Relaxed structures: Fm-3m Cu(111) on P63/mmc InGaO3(0001)

7 cells of Cu(111) on 4 of InGaO3(0001), with [3-1-2] along [11-20]; the film is strained by −0.5% and −0.5% in the plane and +0.4% along its normal. The learned potential PET-MAD placed the film on the substrate, for up to three pairs of terminations. DFT then relaxed up to 6 Å on each side of the interface, with the rest of the substrate held and the rest of the film rigid, and the same atoms of each slab alone.

The interface (Cu42Ga12In12O36), relaxed in r2SCAN+rVV10:
102
Lattice="-6.643 0 0 3.3215 -5.753 0 0 0 44.8" pbc="T T F"
O -2.057 -3.109 6.976
O -3.718 -0.233 6.976
Ga -1.288 -4.582 7.676
Ga -2.949 -1.706 7.676
O -1.617 -4.769 9.458
O 1.619 -4.818 9.54
O -3.278 -1.892 9.458
O -0.042 -1.941 9.54
In 1.618 -2.9 10.496
In -0.043 -0.024 10.496
In 0.03 -5.734 10.652
In -1.631 -2.858 10.652
O -3.312 -3.828 11.583
O -4.972 -0.952 11.583
O -0.011 -3.84 11.659
O -1.672 -0.963 11.659
Ga -3.322 -3.835 13.577
Ga 0 -3.835 13.577
O -1.661 -2.877 13.577
O 1.661 -2.877 13.577
Ga -4.982 -0.959 13.577
Ga -1.661 -0.959 13.577
O -3.322 0 13.577
O 0 0 13.577
O -3.322 -3.835 15.532
O 0 -3.835 15.532
O -4.982 -0.959 15.532
O -1.661 -0.959 15.532
In -1.661 -2.877 16.583
In 1.661 -2.877 16.583
In -3.322 0 16.583
In 0 0 16.583
O -1.661 -4.794 17.635
O 1.661 -4.794 17.635
O -3.322 -1.918 17.635
O 0 -1.918 17.635
Ga -1.661 -4.794 19.59
Ga 1.661 -4.794 19.59
O -1.661 -2.877 19.59
O 1.661 -2.877 19.59
Ga -3.322 -1.918 19.59
Ga 0 -1.918 19.59
O -3.322 0 19.59
O 0 0 19.59
O 1.624 -4.815 21.55
O -3.324 -1.882 21.546
O -0.012 -1.909 21.493
O -1.615 -4.824 21.64
In -4.969 -2.889 22.375
In -1.671 -2.837 22.582
In -0.033 -0.023 22.581
In -0.005 -5.75 22.801
O -1.658 -0.96 23.63
O -3.305 -3.858 23.685
O 0.027 -3.585 23.737
O -5.115 -1.122 23.73
Ga 0.588 -2.231 24.981
Ga -3.19 -4.025 25.55
O 1.746 -3.28 25.979
O -0.261 -1.231 26.236
Cu -1.827 -4.525 27.534
Cu 2.462 -5.407 27.641
Cu 0.575 -3.79 27.624
Cu -1.379 -2.124 27.582
Cu -3.711 -2.854 27.731
Cu -5.562 -1.213 27.721
Cu -3.251 -0.424 27.707
Cu -2.767 -5.616 29.714
Cu -0.414 -4.789 29.653
Cu 1.977 -4.015 29.7
Cu -2.283 -3.154 29.679
Cu 0.083 -2.358 29.684
Cu -4.204 -1.521 29.731
Cu -1.805 -0.716 29.69
Cu 1.027 -5.085 31.742
Cu -0.861 -3.434 31.749
Cu -3.23 -4.25 31.754
Cu 1.509 -2.621 31.757
Cu -2.757 -1.789 31.757
Cu -0.385 -0.973 31.755
Cu -4.651 -0.139 31.753
Cu 2.468 -5.361 33.813
Cu -1.803 -4.539 33.813
Cu 0.57 -3.717 33.813
Cu -3.701 -2.896 33.813
Cu -1.328 -2.074 33.813
Cu -5.599 -1.252 33.813
Cu -3.226 -0.43 33.813
Cu -2.75 -5.642 35.853
Cu -0.377 -4.82 35.853
Cu 1.996 -3.998 35.853
Cu -2.275 -3.177 35.853
Cu 0.098 -2.355 35.853
Cu -4.173 -1.533 35.853
Cu -1.8 -0.711 35.853
Cu 1.045 -5.092 37.889
Cu -3.225 -4.271 37.889
Cu -0.853 -3.449 37.889
Cu -5.123 -2.627 37.889
Cu -2.751 -1.805 37.889
Cu -0.378 -0.983 37.889
Cu -4.649 -0.161 37.889

The strained slab of Fm-3m Cu(111) alone (Cu42), relaxed in r2SCAN+rVV10:
42
Lattice="-6.643 0 0 3.3215 -5.753 0 0 0 24" pbc="T T F"
Cu 2.439 -5.365 6.87
Cu -1.832 -4.543 6.87
Cu 0.541 -3.722 6.87
Cu -3.73 -2.9 6.871
Cu -1.357 -2.078 6.87
Cu -5.628 -1.256 6.871
Cu -3.255 -0.434 6.87
Cu -2.78 -5.635 8.912
Cu -0.408 -4.814 8.912
Cu 1.964 -3.992 8.912
Cu -2.306 -3.17 8.912
Cu 0.067 -2.348 8.912
Cu -4.204 -1.526 8.913
Cu -1.831 -0.705 8.912
Cu 1.023 -5.085 10.962
Cu -3.248 -4.262 10.963
Cu -0.875 -3.441 10.962
Cu 1.498 -2.619 10.963
Cu -2.773 -1.797 10.963
Cu -0.4 -0.975 10.962
Cu -4.671 -0.153 10.963
Cu 2.449 -5.366 13.02
Cu -1.822 -4.544 13.02
Cu 0.551 -3.722 13.02
Cu -3.72 -2.9 13.02
Cu -1.347 -2.079 13.02
Cu -5.618 -1.257 13.02
Cu -3.245 -0.435 13.02
Cu -2.769 -5.647 15.06
Cu -0.396 -4.825 15.06
Cu 1.977 -4.003 15.06
Cu -2.294 -3.182 15.06
Cu 0.079 -2.36 15.06
Cu -4.192 -1.538 15.06
Cu -1.82 -0.716 15.06
Cu 1.026 -5.097 17.096
Cu -3.244 -4.275 17.096
Cu -0.872 -3.454 17.096
Cu 1.501 -2.632 17.096
Cu -2.77 -1.81 17.096
Cu -0.397 -0.988 17.096
Cu -4.668 -0.166 17.096
